Relaxed structures from a DFT study of gaseous CO; name: carbon monoxide

They can include metastable forms and fragments. An ion may have rearranged or come apart. Learned potentials proposed many of the starting structures.

The cation of CO (1 C and 1 O atoms, charge +1, doublet), relaxed in ωB97X-D3(BJ):
2
pbc="F F F"
C 0.554 -0.003 0.015
O -0.554 0.003 -0.015
